Relaxed structures: In0.625Ga0.375As/In0.4375Al0.5625As0.75Sb0.25 on In0.5Al0.5As(001)

Each layer is strained to the substrate's lattice, and an alloy is one quasirandom cell.

Bulk In0.4375Al0.5625As0.75Sb0.25, strained in its (001) plane (9 Al, 12 As, 7 In and 4 Sb atoms), relaxed in r2SCAN+rVV10:
32
Lattice="8.3099 0 0 0 8.3099 0 0 0 12.0929" pbc="T T T"
In 4.281 4.103 0.809
In 8.189 4.078 0.77
Al 4.182 0.064 0.892
Al 8.277 0.069 0.867
As 2.068 8.274 2.212
As 6.235 0.049 2.322
Sb 2.06 4.224 2.405
As 6.257 4.121 2.523
Al 6.306 6.287 3.735
Al 6.229 2.035 3.846
Al 1.984 6.407 3.806
In 2.103 1.953 3.939
As 8.282 6.374 5.218
As 8.186 1.961 5.312
Sb 4.162 6.255 5.295
As 4.297 2.054 5.393
Al 8.265 0.001 6.747
In 8.281 4.174 6.719
Al 4.195 0.081 6.827
Al 4.189 4.066 6.815
As 2.058 0.058 8.069
As 2.157 4.078 8.192
As 6.248 8.252 8.174
As 6.155 4.186 8.3
In 2.098 6.261 9.623
Al 6.217 6.271 9.595
In 2.077 2.019 9.834
In 6.229 2.001 9.815
Sb 8.204 6.334 11.28
Sb 4.267 6.351 11.312
As 8.294 1.946 11.404
As 4.167 1.954 11.434

A superlattice of the two layers (14 Al, 42 As, 7 Ga, 27 In and 6 Sb atoms), relaxed in r2SCAN:
96
Lattice="8.3099 0 0 0 8.3099 0 0 0 36.0628" pbc="T T T"
In 0.002 4.193 0.645
Ga 4.165 4.108 0.69
In 8.275 8.296 0.749
In 4.192 0.064 0.84
As 2.179 4.144 2.143
As 6.142 4.171 2.139
As 2.054 0.013 2.319
As 6.262 0 2.376
In 2.097 2.132 3.834
In 6.218 2.156 3.805
In 2.124 6.182 3.81
In 6.194 6.168 3.82
As 8.303 6.115 5.338
As 4.179 2.084 5.435
As 8.292 2.195 5.364
As 4.17 6.229 5.452
Ga 4.196 0.005 6.804
Ga 4.183 4.152 6.791
Ga 8.271 4.161 6.797
In 8.267 8.304 6.795
As 2.075 4.155 8.055
As 2.184 0 8.175
As 6.221 4.156 8.225
As 6.123 8.308 8.346
In 2.114 2.126 9.665
Ga 6.189 2.123 9.67
In 2.114 6.183 9.666
Ga 6.187 6.185 9.672
As 8.212 2.098 11.053
As 8.211 6.209 11.055
As 4.247 2.206 11.185
As 4.247 6.099 11.185
In 8.283 0.001 12.587
In 4.175 8.306 12.592
Ga 4.205 4.153 12.694
In 8.278 4.152 12.665
As 6.229 -0.001 14.149
As 2.175 4.154 14.12
As 2.074 8.3 14.124
As 6.147 4.147 14.196
In 6.202 2.034 15.733
In 2.107 2.06 15.711
In 2.094 6.239 15.729
In 6.222 6.267 15.719
As 4.157 1.963 17.344
As 8.307 1.956 17.262
As 4.176 6.339 17.314
As 8.294 6.324 17.289
Al 8.293 0.001 18.747
In 8.21 4.124 18.701
In 4.256 4.163 18.755
Al 4.17 8.291 18.791
As 2.066 8.245 20.117
As 6.241 0.012 20.194
As 6.26 4.132 20.423
Sb 2.054 4.222 20.357
Al 6.311 6.286 21.64
Al 6.231 2.017 21.708
Al 1.979 6.411 21.731
In 2.103 1.924 21.833
As 8.277 6.371 23.124
As 8.178 1.953 23.186
Sb 4.168 6.254 23.192
As 4.306 2.047 23.266
Al 8.262 0.004 24.631
In 8.281 4.163 24.6
Al 4.198 0.084 24.705
Al 4.192 4.058 24.691
As 2.059 0.061 25.937
As 6.247 8.257 26.046
As 2.16 4.075 26.065
As 6.155 4.185 26.176
In 2.1 6.263 27.488
Al 6.218 6.276 27.456
In 2.079 2.014 27.701
In 6.227 2 27.683
Sb 8.202 6.348 29.137
Sb 4.272 6.37 29.168
As 4.168 1.949 29.295
As 8.294 1.939 29.262
In 4.286 4.11 30.732
In 8.185 4.082 30.694
Al 8.274 0.075 30.827
Al 4.188 0.071 30.854
As 2.069 8.286 32.162
As 6.237 0.064 32.292
Sb 2.062 4.24 32.307
As 6.256 4.124 32.441
Al 6.31 6.275 33.662
Al 1.982 6.403 33.727
Al 6.229 2.069 33.803
In 2.106 1.988 33.856
As 8.288 6.299 35.116
As 8.206 2.044 35.235
Sb 4.159 6.218 35.195
As 4.278 2.124 35.316
